Relaxed surfaces of LaNbO4 (C2/c)

Miller indices refer to the conventional cell with roughly a = 7.3 Å, b = 11.6 Å, c = 5.2 Å, beta = 130.9°. A slab's termination, or an adsorbate's site, needn't be the most stable one. Unless it was free, the lattice is the bulk crystal's, which may come from another functional.

A (010) slab with H2O added as an adsorbate (2 H, 8 La, 8 Nb and 33 O atoms), relaxed in r2SCAN with the first 16 atoms held:
51
Lattice="4.9056 5.5408 0 -5.576 5.5408 0 0 0 26.1639" pbc="T T F"
O -0.337 1.076 6.63
O -2.632 4.474 6.63
O 2.609 4.474 6.63
O -0.671 6.615 6.63
La 1.136 2.774 7.501
La 0.801 8.316 7.501
Nb -1.651 5.545 7.728
Nb 3.589 5.545 7.728
O -0.411 4.272 8.529
O -2.892 6.817 8.529
O 2.347 6.816 8.53
O -0.746 9.814 8.529
O 0.152 1.347 9.354
O -3.121 4.2 9.355
O 2.121 4.2 9.355
O -0.184 6.888 9.353
Nb -4.273 5.544 10.116
Nb 0.97 5.545 10.121
La -1.484 2.768 10.448
La -1.815 8.323 10.448
O -0.239 4.727 11.258
O -3.082 6.373 11.27
O 2.164 6.355 11.296
O -0.573 10.285 11.28
O -2.934 3.582 12.333
O -0.079 1.974 12.423
O 2.369 3.583 12.379
O -0.394 7.5 12.396
La -1.68 5.547 13.194
La 3.601 5.564 13.236
Nb 1.153 2.805 13.544
Nb 0.801 8.344 13.534
O 0.084 4.249 14.21
O -3.328 6.969 14.333
O -0.315 9.69 14.288
O 1.986 7.043 14.422
O -2.657 4.019 14.991
O 2.535 4.042 15.102
O -0.594 7.044 15.125
O -0.323 1.626 15.225
Nb -1.837 8.299 15.943
Nb -1.745 2.62 16.002
La 0.907 5.453 16.092
La -4.193 5.474 16.248
O -0.871 9.375 17.036
O -0.312 3.598 17.118
O 2.4 6.926 17.093
O -2.804 7.261 17.066
O -2.755 3.982 17.556
H -0.923 3.921 17.811
H -3.165 3.421 18.221

A (010) slab with H2O added as an adsorbate (2 H, 8 La, 8 Nb and 33 O atoms), relaxed in r2SCAN with the first 16 atoms held:
51
Lattice="4.9056 5.5408 0 -5.576 5.5408 0 0 0 26.1639" pbc="T T F"
O -0.337 1.076 6.63
O -2.632 4.474 6.63
O 2.609 4.474 6.63
O -0.671 6.615 6.63
La 1.136 2.774 7.501
La 0.801 8.316 7.501
Nb -1.651 5.545 7.728
Nb 3.589 5.545 7.728
O -0.411 4.272 8.529
O -2.892 6.817 8.529
O 2.347 6.816 8.53
O -0.746 9.814 8.529
O 0.152 1.347 9.354
O -3.121 4.2 9.355
O 2.121 4.2 9.355
O -0.184 6.888 9.353
Nb -4.272 5.545 10.121
Nb 0.97 5.545 10.117
La -1.484 2.773 10.449
La -1.819 8.316 10.449
O -0.225 4.723 11.273
O -3.071 6.362 11.275
O 2.17 6.359 11.275
O -0.565 10.269 11.276
O -0.058 1.948 12.382
O -2.899 3.594 12.387
O 2.342 3.584 12.401
O -0.383 7.497 12.366
La -1.639 5.545 13.209
La 3.58 5.542 13.218
Nb 1.132 2.763 13.545
Nb 0.803 8.312 13.536
O -0.003 4.11 14.305
O -3.277 6.971 14.322
O 1.967 6.99 14.312
O -0.353 9.653 14.313
O -0.234 1.488 15.112
O -2.713 4.064 15.133
O -0.573 7.052 15.076
O 2.545 4.035 15.168
Nb -1.478 2.767 15.915
Nb -1.789 8.311 15.918
La -4.263 5.549 16.141
La 0.947 5.564 16.216
O -0.485 3.803 17.023
O 2.463 7.253 17.034
O -0.776 9.338 17.044
O -2.724 7.197 17.051
H -1.209 6.716 18.149
O -0.24 6.673 18.262
H 0.019 7.602 18.336

A (010) slab with NH3 added as an adsorbate (3 H, 8 La, 1 N, 8 Nb and 32 O atoms), relaxed in r2SCAN with the first 16 atoms held:
52
Lattice="4.9056 5.5408 0 -5.576 5.5408 0 0 0 26.1639" pbc="T T F"
O -0.337 1.076 6.63
O -2.632 4.474 6.63
O 2.609 4.474 6.63
O -0.671 6.615 6.63
La 1.136 2.774 7.501
La 0.801 8.316 7.501
Nb -1.651 5.545 7.728
Nb 3.589 5.545 7.728
O -0.411 4.272 8.529
O -2.892 6.817 8.529
O 2.347 6.816 8.53
O -0.746 9.814 8.529
O 0.152 1.347 9.354
O -3.121 4.2 9.355
O 2.121 4.2 9.355
O -0.184 6.888 9.353
Nb -4.271 5.545 10.118
Nb 0.969 5.545 10.12
La -1.485 2.774 10.449
La -1.818 8.315 10.449
O -0.229 4.726 11.275
O -3.072 6.361 11.274
O 2.17 6.361 11.275
O -0.562 10.266 11.274
O -0.051 1.956 12.373
O -2.902 3.586 12.395
O 2.345 3.596 12.391
O -0.39 7.489 12.376
La -1.66 5.542 13.214
La 3.599 5.545 13.212
Nb 1.139 2.773 13.536
Nb 0.797 8.304 13.543
O -0.008 4.12 14.308
O -3.279 6.99 14.313
O 1.964 6.971 14.319
O -0.354 9.639 14.309
O -0.249 1.509 15.097
O -0.569 7.022 15.098
O -2.709 4.037 15.151
O 2.534 4.06 15.154
Nb -1.479 2.767 15.926
Nb -1.795 8.303 15.919
La 0.969 5.538 16.136
La -4.292 5.573 16.201
O -0.472 3.805 17.042
O -2.74 7.228 17.039
O -0.787 9.314 17.039
O 2.476 7.215 17.054
H -0.812 1.197 18.348
N 0.166 0.954 18.503
H 0.637 1.79 18.829
H 0.191 0.264 19.244

A (010) slab with NH3 added as an adsorbate (3 H, 8 La, 1 N, 8 Nb and 32 O atoms), relaxed in r2SCAN with the first 16 atoms held:
52
Lattice="4.9056 5.5408 0 -5.576 5.5408 0 0 0 26.1639" pbc="T T F"
O -0.337 1.076 6.63
O -2.632 4.474 6.63
O 2.609 4.474 6.63
O -0.671 6.615 6.63
La 1.136 2.774 7.501
La 0.801 8.316 7.501
Nb -1.651 5.545 7.728
Nb 3.589 5.545 7.728
O -0.411 4.272 8.529
O -2.892 6.817 8.529
O 2.347 6.816 8.53
O -0.746 9.814 8.529
O 0.152 1.347 9.354
O -3.121 4.2 9.355
O 2.121 4.2 9.355
O -0.184 6.888 9.353
Nb -4.271 5.545 10.118
Nb 0.969 5.545 10.12
La -1.484 2.774 10.449
La -1.818 8.315 10.448
O -0.229 4.725 11.275
O -3.072 6.361 11.274
O 2.17 6.361 11.275
O -0.561 10.265 11.274
O -0.052 1.956 12.374
O -2.902 3.587 12.395
O 2.344 3.596 12.391
O -0.391 7.489 12.376
La -1.66 5.542 13.213
La 3.6 5.545 13.212
Nb 1.138 2.773 13.536
Nb 0.797 8.303 13.542
O -0.006 4.121 14.308
O -3.278 6.991 14.312
O 1.964 6.971 14.317
O -0.349 9.641 14.309
O -0.246 1.512 15.098
O -0.567 7.027 15.098
O -2.702 4.039 15.153
O 2.539 4.064 15.154
Nb -1.475 2.769 15.929
Nb -1.792 8.309 15.919
La 0.969 5.542 16.136
La -4.287 5.575 16.199
O -0.464 3.804 17.046
O -2.738 7.234 17.039
O -0.785 9.32 17.039
O 2.474 7.217 17.053
H -0.824 1.15 18.354
N 0.169 0.967 18.495
H 0.596 1.844 18.768
H 0.254 0.315 19.266

A (010) slab (8 La, 8 Nb and 32 O atoms), relaxed in r2SCAN with the first 16 atoms held:
48
Lattice="4.9056 5.5408 0 -5.576 5.5408 0 0 0 26.1639" pbc="T T F"
O -0.337 1.076 6.63
O -2.632 4.474 6.63
O 2.609 4.474 6.63
O -0.671 6.615 6.63
La 1.136 2.774 7.501
La 0.801 8.316 7.501
Nb -1.651 5.545 7.728
Nb 3.589 5.545 7.728
O -0.411 4.272 8.529
O -2.892 6.817 8.529
O 2.347 6.816 8.53
O -0.746 9.814 8.529
O 0.152 1.347 9.354
O -3.121 4.2 9.355
O 2.121 4.2 9.355
O -0.184 6.888 9.353
Nb -4.272 5.544 10.119
Nb 0.969 5.545 10.118
La -1.484 2.774 10.45
La -1.82 8.315 10.449
O -0.23 4.727 11.273
O -3.073 6.361 11.274
O 2.168 6.362 11.274
O -0.566 10.267 11.274
O -0.061 1.957 12.388
O -2.903 3.591 12.39
O 2.338 3.591 12.389
O -0.397 7.496 12.387
La -1.652 5.543 13.213
La 3.588 5.544 13.212
Nb 1.136 2.774 13.544
Nb 0.8 8.313 13.543
O -0.01 4.122 14.306
O -3.286 6.972 14.31
O 1.953 6.968 14.308
O -0.346 9.66 14.306
O -0.243 1.504 15.132
O -2.721 4.047 15.136
O 2.52 4.048 15.135
O -0.579 7.044 15.131
Nb -1.483 2.775 15.938
Nb -1.82 8.313 15.935
La -4.272 5.545 16.161
La 0.971 5.545 16.161
O -0.499 3.843 17.034
O -2.8 7.242 17.033
O 2.442 7.245 17.036
O -0.837 9.383 17.032
